Relaxed structures from a DFT study of an ordered monolayer of the phosphonic acid C10H6F17O3P (R-PO(OH)2 → RPO3H* + H*, R = 1H,1H,2H,2H-perfluorodecyl, H* on a surface anion) on bare anatase TiO2(101)

They can include metastable forms, forms that only their symmetry keeps from distorting, and reference structures, such as a clean host or a free molecule. Many lattices were held, and may come from another functional. Learned potentials proposed many of the starting structures, and made any amorphous part.

A slab (20 C, 34 F, 12 H, 86 O, 2 P and 40 Ti atoms), relaxed in rev-vdW-DF2 with the first 30 atoms held:
194
Lattice="-9.4376 5.1237 0 0 -10.2475 0 0 0 48" pbc="T T F"
O -0.002 -8.722 1
O -5.665 -3.598 1
O -1.889 -3.598 1
O -7.552 1.525 1
O -3.777 1.525 1
O -5.664 -6.62 1.66
O -1.889 -6.62 1.66
O -7.552 -1.497 1.66
O -3.777 -1.497 1.66
O -0.002 -1.496 1.66
Ti -3.776 -7.128 1.878
Ti -0.001 -7.128 1.878
Ti -5.664 -2.004 1.878
Ti -1.889 -2.004 1.878
Ti -7.551 3.12 1.878
Ti -0.002 -9.903 2.408
O -7.552 -5.164 2.402
O -3.777 -5.164 2.402
O -0.002 -5.164 2.402
Ti -5.665 -4.779 2.408
Ti -1.89 -4.779 2.408
O -5.664 -0.04 2.402
O -1.889 -0.041 2.402
Ti -7.552 0.345 2.408
Ti -3.777 0.345 2.408
O -3.776 -8.077 3.378
O -0.001 -8.077 3.378
O -5.664 -2.953 3.378
O -1.889 -2.953 3.378
O -7.552 2.171 3.378
O -5.667 -5.218 4.486
O -1.889 -5.212 4.477
O -7.551 -0.084 4.474
O -3.777 -0.089 4.478
O -9.435 5.029 4.485
Ti -9.433 -3.481 5.333
Ti -5.668 -3.481 5.334
Ti -1.883 -3.464 5.313
Ti -7.551 1.666 5.339
Ti -3.781 1.658 5.314
O -1.89 -8.179 5.394
O -7.551 -3.055 5.393
O -3.775 -3.055 5.394
O -0.002 -3.049 5.393
O -5.663 2.074 5.392
O -3.776 -6.681 5.984
O 0.001 -6.681 5.976
O -5.665 -1.559 5.979
O -1.889 -1.556 5.984
Ti -7.551 -1.172 6.042
O -7.551 3.562 6.009
Ti -5.66 -6.306 6.086
Ti -1.884 -6.322 6.062
Ti -3.781 -1.198 6.064
Ti -0.005 -1.182 6.086
O -9.436 -4.499 6.894
O -5.665 -4.5 6.896
O -1.882 -4.488 6.884
O -7.55 0.632 6.888
O -3.784 0.635 6.885
O -1.891 -6.699 8.026
O -7.55 -1.562 8.016
O -3.772 -1.576 8.032
O -5.647 -6.708 8.065
O -0.017 -1.583 8.064
Ti -1.879 -4.871 8.788
Ti -3.784 0.247 8.791
Ti -9.429 -4.923 8.861
Ti -5.672 -4.923 8.861
O -7.55 -4.525 8.939
O -3.773 -4.495 8.919
O -0.004 -4.496 8.949
Ti -7.551 0.243 8.862
O -5.659 0.627 8.949
O -1.892 0.628 8.918
O -9.428 -3.014 9.491
O -5.672 -3.015 9.493
O -7.55 2.114 9.516
O -3.776 -8.158 9.604
Ti -1.875 -7.781 9.624
O -1.888 -3.032 9.605
Ti -3.791 -2.659 9.633
Ti -7.552 -2.6 9.571
Ti -0.001 -2.624 9.702
Ti -5.662 2.497 9.699
O -1.923 -5.943 10.377
O -7.549 -0.836 10.419
O -3.746 -0.821 10.385
O -5.644 -5.94 10.458
O -0.017 -0.813 10.456
O -7.547 -3.046 11.544
O -1.743 -8.106 11.583
O -3.919 -2.987 11.594
O -9.305 2.112 11.639
O -5.797 2.105 11.641
Ti -1.859 -6.188 12.253
Ti -3.797 -1.068 12.261
Ti -5.681 -6.343 12.475
O -7.549 -5.924 12.512
O -3.785 -5.894 12.484
Ti -7.551 -1.196 12.487
O -9.418 -0.77 12.458
O -5.681 -0.774 12.469
O -1.876 -0.765 12.475
Ti -9.418 3.904 12.479
O -1.885 -4.333 12.795
O -3.779 0.79 12.799
Ti -1.858 -9.159 13.149
Ti -7.546 -3.961 13.076
Ti -3.793 -4.043 13.16
O -9.421 -4.468 13.308
O -5.676 -4.475 13.313
Ti -9.428 1.112 13.276
Ti -5.669 1.103 13.269
O -7.55 0.63 13.379
O -1.891 -7.306 13.909
O -7.552 -2.342 13.934
O -3.762 -2.196 13.916
O -0.075 -2.271 14.008
O -5.593 2.843 14.008
H -2.454 -7.121 14.696
H -3.259 -2.004 14.739
O -2.417 0.597 15.03
O -0.628 -4.67 15.098
O -3.227 -4.555 15.059
O -5.017 0.432 15.129
H -4.595 -7.382 15.241
H -1.088 -2.249 15.343
P -1.916 -4.195 15.78
P -3.727 0.953 15.764
O -3.84 -7.694 15.87
O -1.839 -2.599 15.938
H -1.776 -8.429 17.254
H -1.785 -5.959 17.339
C -2.064 -4.897 17.436
H -3.136 -0.671 17.369
C -3.434 0.387 17.447
F -8.712 1.713 17.602
H -3.141 -4.873 17.672
F -0.735 -0.535 17.948
C -2.303 -8.99 18.044
F -8.785 -3.415 18.004
H -4.355 0.447 18.041
F -8.823 -0.45 18.075
C -9.223 0.797 18.498
C -1.301 -4.227 18.584
H -2.713 -8.251 18.747
H -1.556 -3.159 18.661
C -1.223 0.47 18.756
C -0.025 -8.855 19.152
F -6.321 -4.035 19.151
F -6.421 0.251 19.225
F -6.738 2.443 19.3
H -1.612 -4.709 19.525
F -0.536 -7.697 19.685
F -8.229 -5.633 19.88
F -1.702 -0.142 19.9
C -8.574 1.059 19.896
C -7.022 1.265 19.923
F -7.279 -2.25 20.065
C -8.454 -4.326 20.185
C -7.069 -3.587 20.206
F -9.15 2.188 20.416
F -4.618 -2.308 20.631
F -4.629 -7.47 20.724
F -4.091 -4.461 20.736
F -8.901 0.007 20.712
F -4.182 0.61 20.861
F -9.013 -4.252 21.431
C -4.735 -3.441 21.386
C -6.404 1.281 21.371
C -4.877 1.638 21.436
C -6.255 -3.818 21.525
F -2.079 -2.228 21.758
F -2.222 -7.768 21.949
F -6.341 -5.135 21.873
F -6.556 0.038 21.912
F -7.084 2.188 22.135
F -1.946 -4.343 22.358
F -6.806 -3.06 22.516
C -2.465 -3.136 22.681
C -4.024 -3.192 22.758
F -2.396 0.48 22.907
C -4.334 1.868 22.896
C -2.773 -8.462 22.991
F -4.731 -7.14 23.308
F -4.445 -1.997 23.261
F -4.366 -4.19 23.624
F -4.864 0.937 23.739
F -1.979 -2.77 23.886
F -0.85 -8.189 24.349
C -2.165 -7.881 24.31
F -2.294 -6.539 24.355
F -2.774 -8.42 25.39

A slab (20 C, 34 F, 12 H, 86 O, 2 P and 40 Ti atoms), relaxed in rev-vdW-DF2 with the first 30 atoms held:
194
Lattice="-9.4376 5.1237 0 0 -10.2475 0 0 0 48" pbc="T T F"
O -0.002 -8.722 1
O -5.665 -3.598 1
O -1.889 -3.598 1
O -7.552 1.525 1
O -3.777 1.525 1
O -5.664 -6.62 1.66
O -1.889 -6.62 1.66
O -7.552 -1.497 1.66
O -3.777 -1.497 1.66
O -0.002 -1.496 1.66
Ti -3.776 -7.128 1.878
Ti -0.001 -7.128 1.878
Ti -5.664 -2.004 1.878
Ti -1.889 -2.004 1.878
Ti -7.551 3.12 1.878
Ti -0.002 -9.903 2.408
O -7.552 -5.164 2.402
O -3.777 -5.164 2.402
O -0.002 -5.164 2.402
Ti -5.665 -4.779 2.408
Ti -1.89 -4.779 2.408
O -5.664 -0.04 2.402
O -1.889 -0.041 2.402
Ti -7.552 0.345 2.408
Ti -3.777 0.345 2.408
O -3.776 -8.077 3.378
O -0.001 -8.077 3.378
O -5.664 -2.953 3.378
O -1.889 -2.953 3.378
O -7.552 2.171 3.378
O -5.666 -5.22 4.482
O -1.89 -5.217 4.482
O -7.554 -0.083 4.473
O -3.774 -0.083 4.468
O -9.435 5.028 4.492
Ti -0.002 -8.617 5.336
Ti -5.669 -3.481 5.332
Ti -1.881 -3.48 5.328
Ti -7.553 1.67 5.335
Ti -3.775 1.679 5.319
O -1.889 -8.179 5.396
O -7.554 -3.059 5.395
O -3.775 -3.058 5.389
O 0 -3.053 5.399
O -5.664 2.075 5.392
O -3.776 -6.682 5.991
O 0.001 -6.682 5.983
O -5.665 -1.558 5.961
O -1.888 -1.559 5.981
Ti -7.553 -1.179 6.03
Ti -3.778 -1.191 6.016
O -7.553 3.563 6.002
Ti -5.665 -6.304 6.077
Ti -1.875 -6.312 6.078
Ti -0.009 -1.187 6.104
O -0.013 -9.626 6.905
O -5.668 -4.501 6.891
O -1.872 -4.5 6.892
O -7.551 0.63 6.89
O -3.78 0.634 6.88
O -1.889 -6.714 8.047
O -7.541 -1.572 8.006
O -3.779 -1.575 7.99
O -5.664 -6.716 8.055
O -0.004 -1.591 8.074
Ti -1.871 -4.932 8.839
Ti -7.559 0.242 8.839
Ti -3.777 0.269 8.786
Ti -0.008 -10.079 8.873
Ti -5.674 -4.939 8.86
O -7.558 -4.533 8.926
O -3.772 -4.526 8.899
O -5.664 0.619 8.947
O -1.894 0.607 8.95
O -9.436 0.598 8.962
O -9.435 -3.025 9.498
O -5.663 -3.033 9.504
O -1.883 -3.031 9.516
Ti -3.776 -2.663 9.505
Ti -7.556 -2.634 9.538
O -7.564 2.093 9.549
O -3.775 -8.16 9.576
Ti -1.866 -7.773 9.681
Ti -0.016 -2.652 9.746
Ti -5.67 2.487 9.683
O -1.899 -5.955 10.436
O -5.666 -5.945 10.449
O -7.559 -0.86 10.413
O -3.765 -0.862 10.365
O -0.018 -0.846 10.479
O -7.564 -3.085 11.507
O -3.731 -3.067 11.502
O -1.782 -8.159 11.608
O -5.752 2.094 11.6
O -0.025 -3.081 11.672
Ti -3.766 -1.083 12.238
Ti -1.854 -6.349 12.41
O -3.789 -5.914 12.432
Ti -7.564 -1.174 12.385
O -5.67 -0.857 12.44
Ti -5.689 -6.373 12.47
O -7.558 -5.954 12.509
O -0.01 -5.929 12.5
Ti -0.022 -1.275 12.514
O -1.899 -0.885 12.567
O -3.765 0.739 12.76
Ti -3.776 -4.055 12.974
Ti -7.557 -4.01 13.02
O -7.531 0.618 13.211
Ti -5.669 1.065 13.216
O 0 -9.615 13.307
Ti -1.88 -9.146 13.283
O -5.668 -4.495 13.284
O -1.938 -4.464 13.31
Ti -0.018 -4.019 13.408
O -7.526 -2.367 13.902
O -1.931 -7.402 13.951
O -3.963 -2.338 13.957
O -9.415 2.808 14.037
O -5.599 2.787 13.978
H -4.833 -2.117 14.355
O -5.103 0.292 15
O -2.527 0.526 15.096
H -8.261 -2.119 15.157
O -9.324 0.349 15.265
H -4.704 -7.513 15.368
H -2.011 -6.751 15.453
P -3.874 0.804 15.789
O -8.787 -2.025 16.048
O -4.093 -7.903 16.077
O -1.741 -6.228 16.281
P -0.213 -5.873 16.271
H -3.651 -1.908 16.366
F -4.639 -4.29 17.259
C -3.508 -1.463 17.365
C -3.848 0.039 17.399
H -2.459 -1.635 17.645
H -4.859 0.203 17.798
H -0.191 -4.279 18.029
F -5.735 -1.986 17.982
C -9.318 -0.211 17.961
H -3.147 0.602 18.03
H -8.223 -0.238 18.085
F -0.9 -8.326 18.203
C -4.413 -2.187 18.335
C -4.191 -3.723 18.422
F -2.84 -3.955 18.515
F -6.205 -6.097 18.613
F -4.039 -6.509 18.931
H -1.679 -6.043 18.967
F -8.339 -2.684 19.022
C -0.591 -6.114 19.083
C -0.247 -7.593 19.182
C -5.156 -5.936 19.472
F -5.532 1.571 19.487
F -4.249 -1.68 19.614
C -4.886 -4.407 19.658
F -6.074 -3.795 19.909
F -1.807 0.036 19.929
H -0.331 -5.647 20.047
F -9.025 -5.149 20.002
F -7.46 2.295 20.307
F -6.801 -0.677 20.5
C -0.7 -9.776 20.612
C -0.669 -8.211 20.555
C -6.129 2.146 20.575
F -4.071 -4.244 20.746
C -5.497 -6.682 20.812
F -1.927 -7.757 20.854
F -0.719 -2.296 21.08
F -4.352 -6.829 21.538
F -6.381 -5.936 21.533
F -9.245 -2.631 21.521
C -6.887 -0.092 21.717
F -4.672 0.728 21.816
C -5.961 1.167 21.784
F -2.649 -1.595 21.932
F -8.178 0.245 21.941
C -1.298 -1.601 22.108
C -0.778 -0.116 22.069
F -1.731 -4.407 22.476
F -8.971 -5.193 22.624
F -6.502 -0.975 22.659
F -1.625 0.652 22.813
F -6.241 1.831 22.944
C -0.983 -2.348 23.451
F -9.086 2.488 23.494
C -1.787 -3.682 23.635
F -3.087 -3.381 23.909
F -0.069 -5.142 24.486
F -1.287 -1.517 24.491
C -1.268 -4.604 24.789
F -2.155 -5.608 24.968
F -1.16 -3.905 25.941
